Relaxed structures: amorphous SiO2/HfO2 with an oxide layer of 50% Nd and 50% Sr

Each slab has the added oxide between SiO2 below and HfO2 above. Learned potentials melted, quenched and relaxed it. DFT then relaxed only its middle, for up to 12 steps.

A slab (Hf24Nd4O106Si24Sr4), relaxed in r2SCAN:
162
Lattice="10.5 0 0 0 10.5 0 0 0 29" pbc="T T F"
O 4.412 6.795 5.129
O 7.144 5.593 5.23
O 6.762 8.245 5.268
O 9.366 8.758 5.277
O 7.743 0.365 5.463
O 1.712 7.989 5.459
Si 6.051 6.814 5.644
O 9.973 4.476 5.711
O 1.966 5.513 5.665
Si 2.872 6.86 5.849
Si 7.913 9.271 5.857
O 7.751 3.126 6.008
Si 8.308 4.665 6.033
O 5.55 1.588 6.138
Si 0.274 8.526 6.097
Si 7.18 1.645 6.338
Si 0.908 4.649 6.57
O 0.64 10.018 6.588
O 3.124 0.401 6.689
O 1.903 3.441 7.093
Si 4.538 0.977 7.256
O 5.881 6.712 7.255
O 10.245 7.582 7.296
O 8.402 5.485 7.431
O 3.268 7.054 7.427
O 7.734 9.245 7.506
Si 1.796 0.036 7.559
O 4.245 4.676 7.631
O 7.498 1.3 7.916
O 0.429 5.288 8.003
Si 4.544 6.226 8.014
Si 3.195 3.532 8.105
Si 9.655 6.299 8.081
O 5.365 10.351 8.107
O 4.045 2.17 8.214
O 1.057 1.199 8.453
Si 6.973 10.341 8.464
O 2.264 9.379 8.604
O 8.647 6.66 9.394
O 7.584 4.225 9.51
O 5.49 6.152 9.454
O 2.724 4.015 9.59
O 9.506 2.185 9.655
Si 7.147 5.787 9.812
Si 0.424 1.457 9.911
O 7.272 10.019 10.003
Si 1.709 9.311 10.222
Si 8.305 3.044 10.353
O 0.526 10.464 10.529
O 0.357 5 10.573
O 7.139 2.018 10.723
Si 1.588 4.089 10.754
O 1.25 2.433 10.975
O 1.184 8.013 10.963
O 3.005 9.822 11.094
Si 6.891 0.533 11.236
O 5.296 0.565 11.386
O 7.156 6.005 11.385
Sr 9.665 6.662 11.726
O 8.893 3.554 11.753
Si 4.123 10.301 12.146
O 2.258 4.376 12.27
O 7.702 0.124 12.551
Nd 5.831 7.019 12.904
O 4.744 9.036 12.942
O 7.945 8.025 12.972
O 3.426 0.716 13.28
Si 8.808 3.513 13.349
O 3.586 6.457 13.303
Sr 1.803 8.667 13.481
Si 8.391 9.448 13.523
Nd 1.781 2.309 13.556
Si 2.426 5.417 13.582
O 9.986 9.737 13.681
O 9.119 5.06 13.762
O 7.325 3.187 13.926
O 9.924 2.5 13.979
O 1.062 6.255 14.003
O 2.617 4.292 14.764
O 7.751 9.736 15.011
Sr 5.207 10.033 15.186
O 1.485 0.956 15.297
O 5.865 7.445 15.305
Hf 10.01 5.72 15.41
Nd 9.683 0.686 15.604
O 5.299 4.79 15.708
Hf 6.895 3.519 15.827
O 9.582 7.52 15.842
Si 5.106 6.326 16.197
O 3.09 9.486 16.219
O 7.691 1.693 16.273
O 8.145 4.912 16.387
O 3.511 6.625 16.394
O 0.509 4.446 16.552
Hf 2.426 4.758 16.894
Nd 7.725 8.199 16.909
Hf 2.129 0.948 17.181
O 2.88 2.849 17.241
Hf 2.369 8.211 17.541
O 0.256 1.754 17.605
O 1.233 6.536 17.735
O 5.935 6.462 17.654
O 6.144 10.045 17.654
O 1.045 9.728 17.791
O 6.608 3.186 17.909
O 8.823 10.033 17.872
Hf 7.427 1.111 18.228
Hf 7.534 5.027 18.448
O 3.596 0.526 18.582
O 3.594 5.179 18.626
O 8.674 6.757 18.558
O 3.658 8.184 19.02
Sr 4.396 2.904 19.208
O 9.131 4.332 19.242
Hf 10.444 2.802 19.336
Hf 10.464 6.27 19.322
Hf 5.001 9.859 19.349
Hf 10.286 10.128 19.326
O 8.935 1.405 19.543
Hf 4.808 6.488 19.473
O 6.131 1.032 19.831
O 1.046 4.55 19.837
O 0.575 8.175 19.833
O 1.057 1.115 19.922
O 6.16 4.937 19.894
O 6.095 8.133 19.887
O 4.968 2.901 21.532
O 10.222 2.9 21.508
O 4.967 6.401 21.531
O 10.221 6.399 21.508
O 4.967 9.9 21.532
O 10.22 9.899 21.508
O 2.25 2.893 21.718
O 7.495 2.902 21.716
O 2.249 6.395 21.715
O 7.494 6.4 21.717
O 2.25 9.896 21.718
O 7.492 9.901 21.718
Hf 1.135 1.145 21.996
Hf 6.38 1.151 22.013
Hf 1.135 4.644 21.994
Hf 6.38 4.65 22.014
Hf 1.135 8.146 21.994
Hf 6.38 8.149 22.014
Hf 3.715 2.894 23.115
Hf 8.972 2.899 23.096
Hf 3.714 6.394 23.113
Hf 8.972 6.398 23.096
Hf 3.715 9.894 23.115
Hf 8.971 9.899 23.096
O 2.567 1.144 23.536
O 5.01 1.148 23.488
O 10.263 1.149 23.464
O 7.824 1.152 23.531
O 2.567 4.645 23.531
O 5.011 4.648 23.49
O 10.266 4.646 23.464
O 7.826 4.651 23.532
O 2.567 8.144 23.532
O 5.011 8.146 23.489
O 7.825 8.149 23.53
O 10.264 8.15 23.463

A slab (Hf24Nd4O106Si24Sr4), relaxed in r2SCAN:
162
Lattice="10.5 0 0 0 10.5 0 0 0 29" pbc="T T F"
O 4.008 6.889 5.141
O 0.987 2.714 5.279
O 1.86 5.415 5.267
O 1.375 8.033 5.324
O 0.278 0.039 5.471
O 5.607 4.732 5.511
O 6.736 7.254 5.525
Si 2.464 6.873 5.737
O 9.162 8.438 5.678
Si 5.41 6.345 5.835
O 5.872 1.86 5.862
Si 0.933 4.253 5.9
O 9.908 4.815 6.006
Si 0.179 8.973 5.978
Si 1.073 1.298 6.13
O 6.916 9.828 6.124
Si 6.163 3.413 6.328
O 7.766 3.491 6.347
Si 7.649 8.38 6.316
O 2.594 0.757 6.351
Si 6.219 0.589 6.859
Si 8.824 4.387 7.146
O 1.383 4.031 7.429
O 5.21 6.527 7.433
O 2.664 7.051 7.357
O 4.829 0.07 7.555
O 0.377 8.959 7.576
O 0.527 1.597 7.66
Si 3.307 0.58 7.806
O 5.564 3.476 7.829
O 8.032 5.595 7.826
O 7.77 8.082 7.927
O 7.292 1.156 7.971
Si 3.836 6.4 8.284
O 3.392 2.081 8.429
Si 0.557 3.048 8.408
O 9.531 3.603 8.386
O 3.46 4.846 8.407
Si 4.21 3.451 8.692
O 2.446 10.055 8.769
Si 1.093 9.189 8.99
Si 7.185 8.41 9.364
O 5.628 8.816 9.434
Si 8.28 5.71 9.532
Si 7.488 0.832 9.602
O 9.913 5.898 9.723
O 3.915 7.049 9.759
O 1.25 7.8 9.782
O 1.04 2.924 9.914
O 7.887 9.774 9.866
O 0.158 10.135 9.877
O 7.624 7.087 10.15
O 4.122 3.606 10.339
O 6.277 1.462 10.415
O 7.634 4.53 10.369
O 8.826 1.362 10.549
Si 0.606 6.545 10.589
Si 4.535 8.356 10.556
O 1.81 5.44 10.789
Si 9.988 0.315 11.127
O 3.602 9.427 11.241
Si 3.084 4.524 11.287
Si 0.852 2.861 11.515
Sr 4.086 1.259 11.607
O 5.523 7.884 11.808
O 0.555 1.301 11.894
Nd 7.306 2.948 11.949
O 10.445 7.087 11.986
O 2.335 3.263 12.079
O 10.236 3.754 12.24
O 4.023 5.386 12.196
O 9.633 9.718 12.287
O 5.437 2.619 13.037
Si 10.368 8.364 12.996
Si 6.176 8.701 13.147
O 1.376 8.801 13.29
O 6.881 10.102 13.28
Hf 4.917 6.369 13.627
O 6.891 7.328 13.659
O 3.458 0.745 14.016
O 8.418 2.431 14.056
O 4.82 8.557 14.101
Hf 10.041 3.468 14.243
Hf 2.985 9.414 14.242
O 9.561 8.165 14.375
Sr 8.899 0.143 14.649
O 5.81 5.037 14.724
O 3.472 6.413 14.932
Nd 4.802 2.208 15.124
O 9.762 5.168 15.059
O 0.75 2.346 15.247
Nd 7.991 6.487 15.399
Sr 1.329 6.435 16.134
O 2.416 9.331 16.06
O 3.247 3.544 16.207
Hf 4.481 5.37 16.487
O 5.963 6.731 16.888
Hf 1.587 2.617 17.063
O 5.509 1.167 17.281
O 5.914 4.193 17.395
O 0.339 0.833 17.523
O 0.644 4.23 17.641
O 8.275 7.273 17.605
O 3.131 6.09 17.661
O 0.62 8.081 17.733
Sr 6.809 9.381 17.807
Hf 1.691 9.837 17.888
O 8.182 1.19 17.992
O 2.785 1.303 18.13
Hf 6.732 2.535 18.189
Hf 7.042 5.847 18.45
O 8.189 4.003 18.487
O 3.286 9.346 18.983
Hf 9.689 7.833 19.212
Hf 4.382 0.68 19.341
Hf 9.669 0.734 19.258
Hf 9.992 4.499 19.303
O 8.629 9.473 19.265
Nd 3.187 7.111 19.606
O 8.649 6.132 19.691
O 5.664 6.233 19.724
O 0.589 9.738 19.749
O 5.652 2.337 19.768
O 0.102 2.59 19.758
O 0.72 6.179 19.793
O 5.716 9.841 19.779
O 4.442 0.879 21.438
O 9.693 0.882 21.427
O 4.442 4.378 21.438
O 9.696 4.384 21.424
O 4.438 7.886 21.439
O 9.692 7.893 21.424
O 1.724 0.883 21.63
O 6.97 0.88 21.632
O 1.725 4.381 21.626
O 6.97 4.384 21.624
O 1.721 7.885 21.631
O 6.968 7.883 21.625
Hf 0.61 2.631 21.909
Hf 5.857 2.631 21.918
Hf 0.611 6.133 21.907
Hf 5.856 6.133 21.919
Hf 0.608 9.635 21.912
Hf 5.854 9.632 21.921
Hf 3.194 0.88 23.024
Hf 8.448 0.881 23.015
Hf 3.193 4.378 23.022
Hf 8.447 4.384 23.009
Hf 3.192 7.882 23.025
Hf 8.445 7.884 23.01
O 2.046 2.632 23.445
O 4.49 2.628 23.394
O 7.301 2.636 23.44
O 9.741 2.634 23.38
O 2.049 6.13 23.44
O 4.491 6.131 23.394
O 7.302 6.134 23.438
O 9.743 6.136 23.377
O 2.046 9.633 23.445
O 4.49 9.631 23.4
O 7.3 9.63 23.443
O 9.741 9.635 23.387

A slab (Hf24Nd4O106Si24Sr4), relaxed in r2SCAN:
162
Lattice="10.5 0 0 0 10.5 0 0 0 29" pbc="T T F"
O 7.545 0.778 5.108
O 10.329 0.141 5.224
O 1.851 8.677 5.336
O 4.796 1.503 5.452
O 2.276 0.732 5.602
O 6.737 3.185 5.62
O 2.401 5.958 5.554
Si 8.825 0.057 5.837
O 4.416 7.71 5.837
O 8.548 8.969 5.832
Si 6.364 1.635 5.865
Si 1.202 10.078 5.929
O 6.147 5.694 6.032
Si 2.773 7.508 5.989
O 2.776 3.269 6.112
Si 3.366 1.736 6.219
Si 2.027 4.667 6.522
O 0.393 4.509 6.568
Si 6.69 4.343 6.732
O 9.346 6.672 6.773
Si 5.548 6.995 6.793
Si 8.456 7.984 7.097
O 8.212 4.478 7.275
O 6.854 7.806 7.305
O 8.913 0.657 7.369
O 6.475 1.238 7.447
Si 9.656 5.201 7.384
O 0.888 9.844 7.52
O 2.497 7.604 7.589
O 3.584 1.217 7.734
O 5.593 3.934 7.875
O 2.55 5.073 8.01
O 4.798 6.534 8.154
Si 7.773 1.135 8.431
O 9.142 8.653 8.402
Si 3.217 6.475 8.5
Si 0.05 9.358 8.822
O 10.115 5.268 8.931
O 8.334 2.434 9.153
Si 3.825 1.418 9.38
Si 5.509 3.856 9.491
O 7.474 10.459 9.533
O 5.198 2.294 9.684
O 0.567 8.082 9.72
O 10.426 0.051 9.921
O 6.923 4.378 10.136
O 3.016 6.708 10.08
O 4.288 10.484 10.065
O 2.65 2.089 10.264
O 4.343 4.643 10.288
Si 8.102 3.305 10.487
Nd 0.973 4.678 10.516
Si 7.705 9.66 10.927
O 8.522 8.191 10.961
Si 10.179 7.792 11.072
O 9.434 3.81 11.17
Si 4.095 6.016 11.164
O 7.431 2.35 11.618
O 6.247 9.463 11.616
Si 4.792 10.221 11.6
Si 10.297 10.468 11.564
O 10.421 6.38 11.716
O 5.358 6.735 11.701
O 8.696 0.057 11.868
O 0.278 8.982 12.06
O 0.56 1.095 12.344
O 5.118 1.234 12.312
O 2.971 5.696 12.322
O 3.554 9.79 12.517
Nd 2.69 1.708 12.701
Si 6.357 2.183 12.793
O 1.368 3.754 12.787
Sr 7.366 6.36 12.885
O 5.714 3.68 13.055
Sr 9.592 2.759 13.377
Si 2.258 4.87 13.56
Sr 2.082 8.14 13.825
O 7.151 1.659 14.062
O 3.446 3.898 14.264
Si 5.087 4.166 14.496
O 1.634 5.836 14.612
O 8.184 4.316 14.721
O 5.37 5.729 14.757
O 1.914 1.543 14.924
O 0.146 9.36 14.983
O 8.519 7.272 15.063
O 9.408 1.723 15.659
O 5.481 3.17 15.681
Hf 7.479 2.459 15.928
Hf 0.529 0.637 15.969
O 3.502 7.907 16.004
Hf 8.431 5.589 16.212
Hf 9.643 8.342 16.351
Nd 2.62 3.137 16.658
Hf 4.952 6.564 16.672
O 6.894 6.484 17.122
O 10.083 6.468 17.075
O 7.009 1.134 17.248
O 7.887 3.958 17.377
O 0.892 9.422 17.394
O 4.122 4.974 17.497
O 4.031 0.139 17.559
O 1.17 1.579 17.552
O 8.469 9.298 17.648
Hf 3.194 8.818 17.726
O 1.013 4.272 17.836
O 4.804 7.811 18.265
Hf 7.868 0.37 18.808
O 1.958 7.572 18.843
O 3.242 2.631 18.92
Hf 0.666 5.936 18.903
O 8.728 2.151 19.209
Hf 4.343 0.954 19.268
O 5.787 2.719 19.342
Nd 0.51 2.593 19.431
Hf 7.59 3.756 19.366
Hf 4.292 4.303 19.407
Sr 7.17 7.582 19.383
Hf 0.596 9.054 19.434
O 9.901 7.536 19.48
O 9.551 4.815 19.807
O 2.609 10.36 19.838
O 6.143 10.44 19.801
O 2.49 5.116 19.933
O 6.133 5.249 19.869
O 9.694 10.443 19.881
O 0.815 3.772 21.538
O 4.316 3.772 21.535
O 7.819 3.774 21.533
O 0.808 9.023 21.53
O 4.317 9.022 21.53
O 7.828 9.024 21.53
O 4.317 1.047 21.726
O 0.816 1.05 21.724
O 7.819 1.05 21.721
O 0.814 6.298 21.726
O 4.315 6.297 21.727
O 7.816 6.3 21.722
Hf 2.563 5.183 22.02
Hf 6.066 5.184 22.017
Hf 9.564 5.181 22.018
Hf 2.564 10.436 22.013
Hf 6.069 10.435 22.012
Hf 9.567 10.431 22.015
Hf 0.815 2.516 23.12
Hf 4.317 2.519 23.117
Hf 7.819 2.517 23.115
Hf 0.813 7.77 23.114
Hf 4.316 7.769 23.114
Hf 7.818 7.769 23.113
O 2.566 1.37 23.541
O 6.068 1.37 23.54
O 9.566 1.366 23.543
O 2.566 3.812 23.493
O 6.068 3.811 23.488
O 9.562 3.809 23.491
O 2.564 6.623 23.542
O 6.066 6.622 23.54
O 9.563 6.618 23.542
O 2.562 9.062 23.482
O 6.069 9.062 23.482
O 9.567 9.061 23.493

A slab (Hf24Nd4O106Si24Sr4), relaxed in r2SCAN:
162
Lattice="10.5 0 0 0 10.5 0 0 0 29" pbc="T T F"
O 3.939 5.173 5.088
O 6.318 6.711 5.065
O 8.316 8.392 5.244
O 1.421 1.264 5.319
O 9.181 1.003 5.385
O 1.202 4.577 5.384
O 3.978 0.631 5.52
O 0.269 9.429 5.52
O 8.992 4.563 5.582
O 10.44 6.802 5.591
O 5.67 9.144 5.552
O 6.534 1.057 5.744
Si 5.37 5.598 5.757
Si 6.825 8.054 5.827
Si 0.126 0.5 5.903
O 6.305 4.277 5.913
Si 2.709 4.539 5.976
Si 9.786 8.22 5.95
Si 10.389 5.257 6.064
Si 5.329 0.082 6.194
Si 2.78 1.459 6.188
O 3.137 3.019 6.273
Si 7.97 1.132 6.467
Si 7.769 4.099 6.572
O 8.038 2.604 7.102
O 4.993 6.322 7.158
O 2.613 5.385 7.36
O 0.086 0.824 7.515
O 7.034 8.044 7.455
O 9.595 8.329 7.566
O 8.042 10.459 7.579
O 2.591 0.856 7.689
O 10.423 5.112 7.699
O 5.168 0.045 7.817
O 7.86 4.992 7.921
Si 8.206 8.943 8.144
Si 3.793 6.082 8.201
Si 1.27 0.757 8.616
Si 9.235 4.966 8.791
O 3.137 7.529 8.786
O 1.472 9.741 9.209
Si 4.842 0.548 9.337
O 9.637 3.538 9.426
O 4.234 5.172 9.419
O 4.271 2.015 9.53
O 8.133 9.133 9.739
O 0.926 1.791 9.786
Sr 2.421 3.72 9.804
Si 2.72 8.8 9.752
O 9.175 5.975 10.029
O 3.974 9.81 9.963
O 6.304 0.563 10.127
O 8.901 1.163 10.143
Si 9.954 2.336 10.444
Si 7.787 0.06 10.452
Sr 5.392 3.699 10.995
O 2.202 8.261 11.22
O 7.068 6.649 11.312
Si 8.321 5.575 11.388
O 7.753 4.115 11.52
O 10.318 2.726 11.928
O 3.165 3.359 11.956
O 7.871 10.354 12.062
O 5.719 8.618 12.438
O 1.73 0.048 12.606
O 9.242 6.111 12.649
Si 1.581 8.982 12.551
Si 6.461 7.19 12.685
O 10.467 8.536 12.743
Nd 1.7 2.264 13.146
Si 6.857 9.61 13.053
Si 9.465 7.486 13.463
O 7.825 8.149 13.459
O 5.912 6.081 13.622
O 2.264 8.375 13.928
O 6.317 0.124 14.111
Sr 8.185 2.148 14.59
O 10.436 1.269 14.93
O 9.937 7.236 14.962
O 3.038 6.049 15.064
Si 3.072 7.658 15.146
O 1.677 3.519 15.227
O 4.57 8.176 15.444
Sr 0.346 9.531 15.727
Nd 5.333 5.579 15.759
O 6.874 3.816 15.944
Nd 0.83 5.537 16.012
Nd 5.426 10.244 16.245
O 7.566 0.59 16.338
Hf 0.773 2.221 16.414
O 9.754 3.722 16.507
O 2.087 7.923 16.483
O 2.2 0.621 16.595
O 7.097 6.233 17.122
Hf 8.005 4.247 17.478
O 9.983 1.34 17.846
O 4.81 1.706 17.885
O 4.355 6.066 17.904
O 6.726 9.164 17.922
O 9.406 5.937 18.022
O 9.422 9.105 18.003
Hf 8.124 0.439 18.19
O 1.639 5.676 18.19
O 3.937 9.337 18.161
Hf 2.929 7.407 18.325
Hf 3 0.879 18.427
O 7.619 2.398 18.434
Hf 7.996 7.517 18.351
O 1.767 2.546 18.451
O 6.74 4.424 19.193
Hf 5.814 2.359 19.525
Hf 0.18 5.842 19.542
O 1.434 0.226 19.6
Hf 0.204 2.048 19.596
Hf 5.314 5.68 19.649
O 1.37 7.73 19.563
Hf 5.434 9.275 19.634
O 6.668 0.438 19.718
Hf 0.092 9.252 19.704
O 6.599 7.403 19.754
O 9.948 3.943 19.943
O 9.38 0.439 20.141
O 4.378 3.904 20.122
O 4.073 7.49 20.103
O 9.358 7.467 20.098
O 4.174 0.497 20.153
O 0.133 2.203 21.758
O 5.383 2.204 21.76
O 0.134 5.712 21.756
O 5.384 5.709 21.759
O 0.135 9.21 21.757
O 5.384 9.21 21.759
O 2.856 2.213 21.953
O 8.105 2.214 21.953
O 2.857 5.712 21.954
O 8.105 5.713 21.952
O 2.856 9.212 21.952
O 8.107 9.211 21.953
Hf 3.972 0.462 22.242
Hf 9.222 0.463 22.241
Hf 3.97 3.963 22.246
Hf 9.219 3.964 22.242
Hf 3.971 7.464 22.243
Hf 9.222 7.462 22.24
Hf 1.386 2.209 23.342
Hf 6.636 2.21 23.344
Hf 1.385 5.711 23.342
Hf 6.636 5.712 23.344
Hf 1.385 9.211 23.342
Hf 6.637 9.211 23.343
O 0.092 0.462 23.714
O 5.343 0.463 23.715
O 0.093 3.964 23.712
O 5.343 3.961 23.717
O 0.092 7.464 23.714
O 5.343 7.465 23.715
O 2.533 0.462 23.766
O 7.784 0.461 23.766
O 2.533 3.961 23.77
O 7.784 3.963 23.769
O 2.533 7.461 23.767
O 7.785 7.46 23.768

A slab (Hf24Nd4O106Si24Sr4), relaxed in r2SCAN:
162
Lattice="10.5 0 0 0 10.5 0 0 0 29" pbc="T T F"
O 1.486 5.811 5.015
O 1.448 0.438 5.309
O 2.027 2.975 5.271
O 0.643 8.482 5.372
O 9.312 0.175 5.69
O 3.98 1.221 5.686
Si 1.259 4.335 5.729
O 10.128 4.132 5.768
O 6.756 0.891 5.852
Si 1.515 7.2 5.924
O 5.111 9.277 5.933
Si 0.287 9.986 5.931
Si 2.407 1.551 6.005
O 3.102 7.544 6.138
Si 5.26 0.381 6.257
Si 8.188 0.898 6.664
Si 4.492 8.036 6.816
O 7.865 5.227 6.945
O 8.543 2.497 6.991
Si 9.067 4.085 7.023
O 5.612 6.841 7.012
O 1.867 4.511 7.232
O 0.76 6.857 7.33
O 2.063 1.444 7.635
O 0.387 9.993 7.554
Si 6.961 6.324 7.81
O 5.217 0.581 7.858
O 8.077 10.421 8.009
Si 0.943 5.465 8.152
O 7.754 7.709 8.243
O 10.018 4.666 8.274
O 4.125 8.691 8.273
Si 0.948 0.635 8.555
Si 7.779 9.161 8.945
Si 4.861 9.972 8.966
O 10.286 1.738 9.086
O 6.655 5.452 9.178
O 1.729 5.697 9.506
O 6.277 9.36 9.585
O 1.445 0.174 9.982
O 2.155 8.273 9.95
O 8.219 3.242 10.069
O 8.849 9.09 10.153
O 3.959 10.311 10.225
Si 9.548 2.31 10.447
Si 7.102 4.407 10.42
Si 2.377 6.779 10.53
Si 2.498 9.67 10.684
O 5.716 3.652 10.898
O 3.915 6.544 10.854
O 9.088 0.973 11.321
O 10.459 3.226 11.441
Nd 5.911 7.237 11.478
O 7.489 5.451 11.586
Si 8.901 9.883 11.574
O 5.97 1.234 11.832
O 1.345 6.695 11.774
Si 5.299 2.692 12.147
O 7.397 9.567 12.197
O 2.464 9.654 12.249
O 9.936 9.189 12.596
O 3.834 2.571 12.737
Si 6.464 0.169 12.949
Si 0.223 3.411 13.068
Si 1.625 6.306 13.304
O 6.236 3.272 13.453
O 1.15 4.733 13.542
O 1.007 2.113 13.646
O 6.025 6.858 13.559
O 3.131 6.329 13.78
O 5.266 10.009 13.759
Nd 2.801 0.548 13.938
O 9.363 3.676 13.913
O 7.39 1.007 14.04
Nd 7.504 5.262 14.038
Si 10.328 8.767 14.146
O 0.524 7.24 14.182
Si 6.555 2.263 14.742
O 0.836 9.862 14.766
Sr 3.353 3.85 14.949
O 9.029 8.765 15.093
Sr 9.848 1.356 15.316
O 5.143 1.722 15.287
Nd 4.56 7.03 15.441
O 3.627 9.326 15.64
O 7.545 2.92 15.802
O 5.652 4.871 15.816
O 6.319 8.469 16.044
Hf 5.354 10.229 15.983
O 2.228 1.85 16.202
Sr 0.004 5.478 16.187
O 8.172 5.865 16.192
O 2.456 5.922 16.382
O 7.322 0.176 16.796
Hf 8.084 8.703 16.973
Sr 1.704 8.815 16.971
Hf 7.098 4.539 17.181
O 9.847 7.661 17.578
O 4.486 0.467 17.728
O 9.671 0.362 17.778
O 8.953 3.49 17.885
O 4.361 7.054 17.886
Hf 2.758 1.756 18.042
Hf 7.959 1.522 18.231
O 3.57 3.747 18.164
O 6.353 2.804 18.332
Hf 2.77 5.774 18.318
O 0.834 5.043 18.473
O 7.074 8.094 18.637
O 1.914 10.464 18.679
O 6.362 5.292 18.932
O 1.766 7.387 19.044
O 1.152 2.31 19.198
Hf 5.55 7.181 19.448
Hf 0.181 0.354 19.528
O 7.058 0.363 19.487
Hf 10.203 3.742 19.466
Hf 5.061 3.762 19.543
Hf 10.372 7.182 19.456
Hf 5.18 0.15 19.6
O 4.16 1.899 20.026
O 9.223 1.897 20.008
O 9.774 9.031 20.03
O 4.053 5.514 20.071
O 9.337 5.507 20.097
O 4.461 8.878 20.053
O 0.098 0.22 21.694
O 5.351 0.21 21.706
O 0.099 3.717 21.698
O 5.355 3.713 21.704
O 0.102 7.214 21.699
O 5.355 7.205 21.709
O 2.824 0.205 21.89
O 8.07 0.22 21.898
O 2.824 3.705 21.892
O 8.072 3.722 21.903
O 2.828 7.204 21.897
O 8.073 7.217 21.901
Hf 3.94 1.957 22.184
Hf 9.186 1.97 22.183
Hf 3.942 5.453 22.187
Hf 9.188 5.469 22.187
Hf 3.941 8.956 22.189
Hf 9.185 8.969 22.181
Hf 1.351 0.208 23.278
Hf 6.602 0.215 23.292
Hf 1.352 3.705 23.282
Hf 6.601 3.715 23.294
Hf 1.353 7.206 23.283
Hf 6.603 7.213 23.296
O 0.058 1.965 23.654
O 2.5 1.954 23.705
O 5.308 1.965 23.661
O 7.751 1.966 23.714
O 0.056 5.463 23.66
O 2.497 5.453 23.706
O 5.305 5.457 23.669
O 7.75 5.469 23.72
O 0.055 8.969 23.652
O 2.496 8.955 23.706
O 5.304 8.962 23.668
O 7.747 8.966 23.711

A slab (Hf24Nd4O106Si24Sr4), relaxed in r2SCAN:
162
Lattice="10.5 0 0 0 10.5 0 0 0 29" pbc="T T F"
O 3.78 10.468 5.035
O 1.109 0.936 5.114
O 9.047 0.356 5.325
O 6.567 9.819 5.294
O 8.426 7.992 5.452
Si 2.573 0.771 5.795
Si 8.095 9.594 5.826
Si 10.237 1.318 5.949
O 10.096 2.97 5.959
O 6.473 6.124 5.951
Si 5.128 10.182 5.959
O 3.135 2.263 6.133
O 8.878 5.301 6.198
Si 7.968 6.648 6.308
O 5.051 3.951 6.479
O 5.435 1.147 6.641
O 4.681 8.892 6.845
Si 4.541 2.48 6.929
Si 9.962 4.317 6.921
Si 5.628 5.337 7.102
O 0.673 5.413 7.201
O 2.347 10.496 7.231
O 8.275 9.634 7.439
O 10.433 0.871 7.504
O 2.32 7.533 7.62
O 4.578 6.407 7.709
O 7.896 7.128 7.877
Si 3.906 7.888 7.858
Si 0.96 6.769 8.095
O 10.276 7.886 8.082
Si 1.273 0.52 8.335
O 6.603 4.826 8.3
O 9.624 3.639 8.368
Si 8.754 8.41 8.391
O 4.354 2.448 8.536
O 1.887 1.807 9.104
O 4.3 8.443 9.308
O 0.899 9.877 9.444
O 0.52 5.897 9.526
Si 9.892 4.639 9.696
Si 3.363 2.097 9.782
Si 6.753 5.349 9.826
O 8.884 8.92 9.908
O 8.366 5.233 10.165
O 6.164 6.794 10.257
O 3.314 3.585 10.523
Si 5.283 8.219 10.587
Si 10.36 9.39 10.617
O 3.913 1.007 10.752
O 6.003 4.272 10.832
O 10.332 3.874 11.013
O 6.401 9.195 11.118
O 10.023 0.249 11.459
Si 4.451 4.216 11.464
O 0.169 8.12 11.532
O 3.871 5.686 11.774
O 4.159 8.135 11.784
Sr 1.181 5.984 12.075
Nd 8.563 3.329 12.329
Sr 5.463 0.56 12.441
Sr 8.076 7.778 12.412
O 4.645 3.457 12.845
Si 4.263 6.908 12.836
O 7.976 1.054 12.865
Si 9.551 0.674 12.962
O 8.958 5.282 13.242
O 5.753 6.826 13.415
O 10.233 2.078 13.472
O 2.967 6.844 13.812
O 9.925 9.872 13.878
O 4.988 9.706 14.449
Si 4.579 3.385 14.509
O 2.093 9.839 14.515
O 5.6 2.135 14.613
O 0.532 5.772 14.648
Si 9.383 5.608 14.798
O 3.031 3.301 14.995
O 8.457 6.894 15.137
Si 0.53 9.815 15.11
Si 3.587 9.709 15.249
O 5.207 4.659 15.308
Hf 1.868 7.021 15.549
Nd 0.87 2.678 15.645
Nd 6.167 6.622 15.718
O 9.245 4.301 15.776
O 0.451 8.345 15.776
O 0.146 0.573 16.029
O 3.561 8.223 16.012
O 3.705 0.519 16.176
Nd 6.101 0.722 16.224
O 2.275 6.361 17.364
Sr 3.754 4.24 17.507
O 7.675 9.646 17.521
O 7.689 2.317 17.558
O 7.588 6.059 17.633
O 2.247 2.308 17.66
O 5.004 6.391 17.744
O 5.074 2.158 17.77
O 10.196 2.632 17.781
O 10.117 6.063 17.82
O 5.013 9.579 17.897
Hf 8.895 4.303 17.953
O 2.416 9.562 17.973
Hf 9.003 0.772 18.139
Hf 8.928 7.779 18.136
O 10.096 9.476 18.06
Hf 3.647 7.911 18.214
Hf 3.51 0.792 18.255
Hf 6.303 2.516 19.336
Hf 1.021 6.005 19.339
Hf 6.246 5.983 19.329
Hf 1.073 2.623 19.354
O 7.462 4.235 19.364
O 2.12 4.361 19.363
Hf 1.046 9.531 19.44
Hf 6.345 9.551 19.398
O 7.454 7.809 19.488
O 7.489 0.76 19.559
O 2.174 7.7 19.617
O 5.023 4.29 19.746
O 2.132 0.838 19.755
O 10.142 0.865 19.791
O 10.096 4.308 19.752
O 10.117 7.721 19.819
O 4.921 7.824 19.85
O 4.915 0.771 19.871
O 0.805 2.542 21.48
O 6.058 2.542 21.486
O 0.809 6.038 21.478
O 6.058 6.043 21.486
O 0.807 9.539 21.48
O 6.061 9.539 21.484
O 3.533 2.544 21.682
O 8.779 2.543 21.674
O 3.531 6.045 21.68
O 8.781 6.045 21.673
O 3.53 9.546 21.682
O 8.783 9.543 21.674
Hf 4.647 0.794 21.973
Hf 9.896 0.794 21.962
Hf 4.647 4.296 21.971
Hf 9.895 4.294 21.96
Hf 4.645 7.796 21.972
Hf 9.897 7.794 21.961
Hf 2.059 2.543 23.066
Hf 7.312 2.541 23.068
Hf 2.059 6.041 23.067
Hf 7.314 6.044 23.067
Hf 2.058 9.543 23.068
Hf 7.315 9.54 23.068
O 0.766 0.793 23.435
O 6.02 0.792 23.443
O 0.766 4.294 23.434
O 6.019 4.296 23.443
O 0.765 7.793 23.435
O 6.019 7.798 23.442
O 3.206 0.794 23.497
O 8.462 0.792 23.489
O 3.207 4.294 23.494
O 8.46 4.294 23.486
O 3.205 7.794 23.495
O 8.462 7.792 23.491
